Relaxed crystal structures

Cr2TiSe4 (C2/m), relaxed in r2SCAN:
{"group": "I2/m", "cell": {"a": 6.488, "b": 3.649, "c": 12.017, "beta": 90.52}, "sites": [["Ti", "2a", 0, 0, 0], ["Cr", "4i", 0.9835, 0, 0.2619], ["Se", "4i", 0.3382, 0, 0.3658], ["Se", "4i", 0.3218, 0, 0.8734]]}

Mg2ZrSe4 (Cmmm), relaxed in r2SCAN:
{"group": "Cmmm", "cell": {"a": 7.767, "b": 11.033, "c": 3.842}, "sites": [["Zr", "2a", 0, 0, 0], ["Mg", "4f", 0.25, 0.25, 0.5], ["Se", "4h", 0.2444, 0, 0.5], ["Se", "4i", 0, 0.2458, 0]]}

Mg2HfSe4 (Cmmm), relaxed in r2SCAN:
{"group": "Cmmm", "cell": {"a": 7.773, "b": 11.009, "c": 3.823}, "sites": [["Hf", "2a", 0, 0, 0], ["Mg", "4f", 0.25, 0.25, 0.5], ["Se", "4h", 0.2421, 0, 0.5], ["Se", "4i", 0, 0.244, 0]]}

CaTi2Se4 (C2/m), relaxed in r2SCAN:
{"group": "C2/m", "cell": {"a": 13.538, "b": 3.77, "c": 6.38, "beta": 95.41}, "sites": [["Ca", "2a", 0, 0, 0], ["Ti", "4i", 0.2537, 0, 0.7176], ["Se", "4i", 0.131, 0, 0.3937], ["Se", "4i", 0.352, 0, 0.1066]]}

Ca2HfSe4 (I-42d), relaxed in r2SCAN:
{"group": "I-42d", "cell": {"a": 8.539, "c": 8.8}, "sites": [["Hf", "4a", 0, 0, 0], ["Ca", "8d", 0.6169, 0.25, 0.125], ["Se", "16e", 0.0614, 0.8096, 0.2971]]}

Mg2HfSe4 (Imma), relaxed in r2SCAN:
{"group": "Imma", "cell": {"a": 7.83, "b": 7.85, "c": 11.279}, "sites": [["Mg", "4e", 0, 0.25, 0.1405], ["Hf", "4b", 0, 0, 0.5], ["Mg", "4d", 0.25, 0.25, 0.75], ["Se", "8h", 0, 0.9825, 0.2649], ["Se", "8i", 0.2632, 0.25, 0.9978]]}
